Relaxed structures from a DFT study of CH2NC(CH3)NC adsorbed on Ru(10-15)

They can include metastable forms and reference structures, such as a clean host or a free molecule. Learned potentials proposed many of the starting structures, and made any amorphous part.

A slab (C4H5N2Ru80), relaxed in rev-vdW-DF2 with the first 40 atoms held:
91
Lattice="12.5651 0 0 -1.1695 10.7792 0 0 0 25" pbc="T T F"
Ru 6.883 0.747 6
Ru 6.591 3.442 6
Ru 6.299 6.136 6
Ru 6.006 8.831 6
Ru 0.308 0.034 6.134
Ru 0.016 2.728 6.134
Ru -0.276 5.423 6.134
Ru -0.569 8.118 6.134
Ru 4.544 1.856 6.803
Ru 4.252 4.551 6.803
Ru 3.96 7.246 6.803
Ru 3.667 9.941 6.803
Ru 10.535 1.143 6.937
Ru 10.242 3.838 6.937
Ru 9.95 6.533 6.937
Ru 9.657 9.227 6.937
Ru 2.498 0.271 7.607
Ru 2.205 2.966 7.607
Ru 1.913 5.661 7.607
Ru 1.621 8.355 7.607
Ru 8.196 2.252 7.741
Ru 7.903 4.947 7.741
Ru 7.611 7.642 7.741
Ru 7.318 10.337 7.741
Ru 0.159 1.381 8.411
Ru -0.134 4.075 8.411
Ru -0.426 6.77 8.411
Ru -0.718 9.465 8.411
Ru 6.149 0.667 8.544
Ru 5.857 3.362 8.544
Ru 5.564 6.057 8.544
Ru 5.272 8.752 8.544
Ru 10.385 2.49 9.214
Ru 10.092 5.185 9.214
Ru 9.8 7.88 9.214
Ru 9.508 10.574 9.214
Ru 3.81 1.777 9.348
Ru 3.518 4.471 9.348
Ru 3.225 7.166 9.348
Ru 2.933 9.861 9.348
Ru 8.337 0.904 10.006
Ru 8.032 3.585 10.002
Ru 7.743 6.298 9.993
Ru 7.47 8.993 10.004
Ru 1.767 0.183 10.117
Ru 1.477 2.888 10.124
Ru 1.186 5.58 10.121
Ru 0.882 8.284 10.118
Ru 6.003 2.026 10.816
Ru 5.715 4.701 10.816
Ru 5.413 7.415 10.799
Ru 5.125 10.101 10.799
Ru 11.976 1.307 10.934
Ru 11.712 3.999 10.917
Ru 11.398 6.683 10.952
Ru 11.087 9.38 10.957
Ru 3.633 3.125 11.644
Ru 3.343 5.811 11.65
Ru 3.038 8.509 11.643
Ru 3.932 0.434 11.653
Ru 9.656 2.386 11.739
Ru 9.366 5.116 11.658
Ru 9.047 7.789 11.709
Ru 8.752 10.494 11.741
Ru 1.599 1.522 12.328
Ru 1.287 4.223 12.348
Ru 1.02 6.937 12.328
Ru 0.685 9.631 12.351
Ru 7.535 0.799 12.482
Ru 6.928 6.246 12.466
Ru 6.68 8.918 12.472
Ru 7.289 3.544 12.594
Ru 12.178 0.008 13.094
Ru 11.858 2.634 13.104
Ru 11.347 7.979 13.143
Ru 5.317 1.941 13.241
C 10.003 3.783 13.246
Ru 5 4.646 13.242
Ru 11.506 5.336 13.157
Ru 4.725 7.338 13.23
Ru 4.433 10.027 13.231
N 8.941 4.088 14.095
N 10.297 5.86 14.7
C 9.135 5.197 14.855
C 10.468 7.245 14.966
H 9.548 7.79 15.22
H 7.556 6.554 15.398
H 11.293 7.452 15.669
C 8.075 5.664 15.797
H 7.33 4.872 15.936
H 8.514 5.942 16.767

A slab (C4H5N2Ru80), relaxed in rev-vdW-DF2 with the first 40 atoms held:
91
Lattice="12.5651 0 0 -1.1695 10.7792 0 0 0 25" pbc="T T F"
Ru 6.883 0.747 6
Ru 6.591 3.442 6
Ru 6.299 6.136 6
Ru 6.006 8.831 6
Ru 0.308 0.034 6.134
Ru 0.016 2.728 6.134
Ru -0.276 5.423 6.134
Ru -0.569 8.118 6.134
Ru 4.544 1.856 6.803
Ru 4.252 4.551 6.803
Ru 3.96 7.246 6.803
Ru 3.667 9.941 6.803
Ru 10.535 1.143 6.937
Ru 10.242 3.838 6.937
Ru 9.95 6.533 6.937
Ru 9.657 9.227 6.937
Ru 2.498 0.271 7.607
Ru 2.205 2.966 7.607
Ru 1.913 5.661 7.607
Ru 1.621 8.355 7.607
Ru 8.196 2.252 7.741
Ru 7.903 4.947 7.741
Ru 7.611 7.642 7.741
Ru 7.318 10.337 7.741
Ru 0.159 1.381 8.411
Ru -0.134 4.075 8.411
Ru -0.426 6.77 8.411
Ru -0.718 9.465 8.411
Ru 6.149 0.667 8.544
Ru 5.857 3.362 8.544
Ru 5.564 6.057 8.544
Ru 5.272 8.752 8.544
Ru 10.385 2.49 9.214
Ru 10.092 5.185 9.214
Ru 9.8 7.88 9.214
Ru 9.508 10.574 9.214
Ru 3.81 1.777 9.348
Ru 3.518 4.471 9.348
Ru 3.225 7.166 9.348
Ru 2.933 9.861 9.348
Ru 8.351 0.906 10.011
Ru 8.047 3.599 9.988
Ru 7.765 6.295 10.012
Ru 7.474 8.988 10.01
Ru 1.769 0.19 10.117
Ru 1.473 2.891 10.124
Ru 1.175 5.578 10.123
Ru 0.889 8.282 10.113
Ru 6.003 2.014 10.795
Ru 5.707 4.711 10.797
Ru 5.417 7.407 10.797
Ru 5.134 10.1 10.791
Ru 11.975 1.298 10.916
Ru 11.685 3.973 10.934
Ru 11.404 6.702 10.923
Ru 11.082 9.385 10.934
Ru 3.927 0.429 11.642
Ru 3.63 3.123 11.646
Ru 3.337 5.808 11.646
Ru 3.046 8.512 11.646
Ru 9.621 2.409 11.745
Ru 9.329 5.094 11.723
Ru 9.06 7.788 11.731
Ru 8.761 10.494 11.738
Ru 1.599 1.512 12.318
Ru 1.025 6.976 12.316
Ru 0.691 9.617 12.327
Ru 1.321 4.238 12.401
Ru 7.548 0.822 12.472
Ru 7.261 3.514 12.467
Ru 6.959 6.211 12.474
Ru 6.674 8.903 12.47
Ru 11.859 2.573 13.144
Ru 11.489 5.422 13.142
Ru 11.378 8.036 13.147
Ru 10.999 10.775 13.083
Ru 5.322 1.94 13.23
Ru 5.026 4.633 13.231
Ru 4.737 7.332 13.231
Ru 4.444 10.024 13.225
C 0.209 4.093 14.12
N 11.561 6.059 15.045
C 11.049 7.38 15.164
H 9.957 7.404 15.306
N 0.483 4.347 15.394
C -0.133 5.437 15.871
H 11.581 8.027 15.879
C 0.166 5.953 17.239
H 0.852 6.816 17.18
H 11.819 6.29 17.749
H 0.655 5.169 17.827

A slab (C4H5N2Ru80), relaxed in rev-vdW-DF2 with the first 40 atoms held:
91
Lattice="12.5651 0 0 -1.1695 10.7792 0 0 0 25" pbc="T T F"
Ru 6.883 0.747 6
Ru 6.591 3.442 6
Ru 6.299 6.136 6
Ru 6.006 8.831 6
Ru 0.308 0.034 6.134
Ru 0.016 2.728 6.134
Ru -0.276 5.423 6.134
Ru -0.569 8.118 6.134
Ru 4.544 1.856 6.803
Ru 4.252 4.551 6.803
Ru 3.96 7.246 6.803
Ru 3.667 9.941 6.803
Ru 10.535 1.143 6.937
Ru 10.242 3.838 6.937
Ru 9.95 6.533 6.937
Ru 9.657 9.227 6.937
Ru 2.498 0.271 7.607
Ru 2.205 2.966 7.607
Ru 1.913 5.661 7.607
Ru 1.621 8.355 7.607
Ru 8.196 2.252 7.741
Ru 7.903 4.947 7.741
Ru 7.611 7.642 7.741
Ru 7.318 10.337 7.741
Ru 0.159 1.381 8.411
Ru -0.134 4.075 8.411
Ru -0.426 6.77 8.411
Ru -0.718 9.465 8.411
Ru 6.149 0.667 8.544
Ru 5.857 3.362 8.544
Ru 5.564 6.057 8.544
Ru 5.272 8.752 8.544
Ru 10.385 2.49 9.214
Ru 10.092 5.185 9.214
Ru 9.8 7.88 9.214
Ru 9.508 10.574 9.214
Ru 3.81 1.777 9.348
Ru 3.518 4.471 9.348
Ru 3.225 7.166 9.348
Ru 2.933 9.861 9.348
Ru 8.339 0.892 10.009
Ru 8.035 3.612 10.001
Ru 7.754 6.293 10
Ru 7.464 9.014 10.024
Ru 1.766 0.196 10.12
Ru 1.471 2.888 10.113
Ru 1.181 5.579 10.12
Ru 0.894 8.271 10.111
Ru 6.006 2.007 10.803
Ru 5.695 4.722 10.798
Ru 5.412 7.401 10.797
Ru 5.131 10.107 10.795
Ru 11.388 6.687 10.949
Ru 11.099 9.358 10.922
Ru 11.994 1.304 10.957
Ru 11.682 3.978 10.958
Ru 3.925 0.431 11.635
Ru 3.643 3.133 11.637
Ru 3.341 5.812 11.632
Ru 3.054 8.509 11.645
Ru 9.631 2.499 11.689
Ru 9.332 5.104 11.726
Ru 9.046 7.773 11.694
Ru 8.763 10.425 11.977
Ru 1.625 1.575 12.334
Ru 1.29 4.221 12.342
Ru 1.013 6.907 12.333
Ru 0.731 9.609 12.332
Ru 7.226 3.551 12.472
Ru 6.958 6.211 12.468
Ru 6.62 8.865 12.486
Ru 7.525 0.853 12.603
Ru 11.62 5.344 13.096
Ru 11.324 8.053 13.096
Ru 11.178 10.749 13.107
C 9.432 1.27 13.22
Ru 5.292 1.947 13.232
Ru 11.832 2.623 13.157
Ru 5.015 4.642 13.237
Ru 4.71 7.326 13.232
Ru 4.423 10.031 13.228
N 9.431 9.947 13.989
N 10.275 1.469 14.28
H 8.884 7.946 14.349
C 9.76 8.612 14.438
C 10.875 0.309 14.748
H 10.155 8.59 15.468
C 11.354 0.269 16.168
H 11.047 10.384 16.304
H 11.641 1.284 16.468
H 9.369 10.709 16.83

A slab (C4H5N2Ru80), relaxed in rev-vdW-DF2 with the first 40 atoms held:
91
Lattice="12.5651 0 0 -1.1695 10.7792 0 0 0 25" pbc="T T F"
Ru 6.883 0.747 6
Ru 6.591 3.442 6
Ru 6.299 6.136 6
Ru 6.006 8.831 6
Ru 0.308 0.034 6.134
Ru 0.016 2.728 6.134
Ru -0.276 5.423 6.134
Ru -0.569 8.118 6.134
Ru 4.544 1.856 6.803
Ru 4.252 4.551 6.803
Ru 3.96 7.246 6.803
Ru 3.667 9.941 6.803
Ru 10.535 1.143 6.937
Ru 10.242 3.838 6.937
Ru 9.95 6.533 6.937
Ru 9.657 9.227 6.937
Ru 2.498 0.271 7.607
Ru 2.205 2.966 7.607
Ru 1.913 5.661 7.607
Ru 1.621 8.355 7.607
Ru 8.196 2.252 7.741
Ru 7.903 4.947 7.741
Ru 7.611 7.642 7.741
Ru 7.318 10.337 7.741
Ru 0.159 1.381 8.411
Ru -0.134 4.075 8.411
Ru -0.426 6.77 8.411
Ru -0.718 9.465 8.411
Ru 6.149 0.667 8.544
Ru 5.857 3.362 8.544
Ru 5.564 6.057 8.544
Ru 5.272 8.752 8.544
Ru 10.385 2.49 9.214
Ru 10.092 5.185 9.214
Ru 9.8 7.88 9.214
Ru 9.508 10.574 9.214
Ru 3.81 1.777 9.348
Ru 3.518 4.471 9.348
Ru 3.225 7.166 9.348
Ru 2.933 9.861 9.348
Ru 8.345 0.905 10.012
Ru 8.055 3.603 10.008
Ru 7.766 6.303 10.018
Ru 7.46 8.99 10.006
Ru 1.77 0.19 10.116
Ru 1.475 2.884 10.111
Ru 1.186 5.576 10.115
Ru 0.886 8.271 10.107
Ru 5.997 2.021 10.794
Ru 5.705 4.706 10.796
Ru 5.428 7.401 10.797
Ru 5.128 10.105 10.798
Ru 11.962 1.295 10.946
Ru 11.67 3.992 10.939
Ru 11.117 9.39 10.936
Ru 11.379 6.695 10.951
Ru 3.922 0.436 11.639
Ru 3.637 3.123 11.634
Ru 3.34 5.804 11.638
Ru 3.047 8.507 11.633
Ru 9.624 2.406 11.741
Ru 9.334 5.107 11.746
Ru 9.062 7.778 11.8
Ru 8.762 10.542 11.782
Ru 1.563 1.519 12.331
Ru 1.28 4.226 12.32
Ru 1.036 6.892 12.312
Ru 0.763 9.636 12.298
Ru 7.516 0.854 12.478
Ru 7.259 3.517 12.473
Ru 6.944 6.173 12.482
Ru 6.582 8.9 12.571
Ru 11.889 2.667 13.089
Ru 11.615 5.333 13.085
Ru 11.378 8.044 13.141
Ru 11.081 10.725 13.122
Ru 5.304 1.945 13.23
Ru 5.017 4.632 13.233
Ru 4.699 7.312 13.231
C 8.493 9.136 13.242
Ru 4.399 10.039 13.231
N 8.51 9.148 14.582
N 10.833 9.333 14.746
C -0.613 8.58 15.138
H 0.331 9.121 15.236
C 9.572 9.158 15.328
H -0.777 7.783 15.874
C 9.473 9.026 16.812
H 9.824 8.033 17.137
H 8.428 9.139 17.119
H 10.1 9.777 17.315

A slab (C4H5N2Ru80), relaxed in rev-vdW-DF2 with the first 40 atoms held:
91
Lattice="12.5651 0 0 -1.1695 10.7792 0 0 0 25" pbc="T T F"
Ru 6.883 0.747 6
Ru 6.591 3.442 6
Ru 6.299 6.136 6
Ru 6.006 8.831 6
Ru 0.308 0.034 6.134
Ru 0.016 2.728 6.134
Ru -0.276 5.423 6.134
Ru -0.569 8.118 6.134
Ru 4.544 1.856 6.803
Ru 4.252 4.551 6.803
Ru 3.96 7.246 6.803
Ru 3.667 9.941 6.803
Ru 10.535 1.143 6.937
Ru 10.242 3.838 6.937
Ru 9.95 6.533 6.937
Ru 9.657 9.227 6.937
Ru 2.498 0.271 7.607
Ru 2.205 2.966 7.607
Ru 1.913 5.661 7.607
Ru 1.621 8.355 7.607
Ru 8.196 2.252 7.741
Ru 7.903 4.947 7.741
Ru 7.611 7.642 7.741
Ru 7.318 10.337 7.741
Ru 0.159 1.381 8.411
Ru -0.134 4.075 8.411
Ru -0.426 6.77 8.411
Ru -0.718 9.465 8.411
Ru 6.149 0.667 8.544
Ru 5.857 3.362 8.544
Ru 5.564 6.057 8.544
Ru 5.272 8.752 8.544
Ru 10.385 2.49 9.214
Ru 10.092 5.185 9.214
Ru 9.8 7.88 9.214
Ru 9.508 10.574 9.214
Ru 3.81 1.777 9.348
Ru 3.518 4.471 9.348
Ru 3.225 7.166 9.348
Ru 2.933 9.861 9.348
Ru 8.349 0.904 10.012
Ru 8.056 3.6 10.009
Ru 7.761 6.297 10.005
Ru 7.471 8.994 10.007
Ru 1.774 0.19 10.118
Ru 1.47 2.889 10.124
Ru 1.185 5.58 10.116
Ru 0.889 8.277 10.12
Ru 6.003 2.019 10.795
Ru 5.713 4.711 10.795
Ru 5.416 7.407 10.795
Ru 5.129 10.101 10.794
Ru 11.975 1.296 10.915
Ru 11.681 4.004 10.945
Ru 11.392 6.689 10.945
Ru 11.088 9.388 10.948
Ru 3.935 0.428 11.639
Ru 3.634 3.122 11.646
Ru 3.352 5.817 11.64
Ru 3.05 8.509 11.644
Ru 9.634 2.404 11.725
Ru 9.346 5.115 11.706
Ru 9.056 7.8 11.719
Ru 8.764 10.498 11.743
Ru 1.615 1.518 12.325
Ru 1.288 4.249 12.338
Ru 1.017 6.921 12.33
Ru 0.689 9.63 12.343
Ru 7.549 0.82 12.472
Ru 7.26 3.519 12.47
Ru 6.963 6.213 12.47
Ru 6.674 8.906 12.47
Ru 11.919 2.674 13.116
Ru 11.378 8.034 13.107
Ru 10.995 10.774 13.093
Ru 5.327 1.943 13.232
Ru 5.035 4.637 13.229
Ru 11.575 5.39 13.205
Ru 4.745 7.334 13.231
Ru 4.446 10.025 13.228
C 11.041 3.573 14.502
N 10.71 6.059 14.916
C 10.56 7.482 14.963
H 9.517 7.815 15.088
N 10.372 3.882 15.541
H 11.231 7.955 15.705
C 10.176 5.2 15.781
H 8.409 6.057 16.618
C 9.374 5.643 16.957
H 9.89 6.438 17.514
H 9.178 4.792 17.617
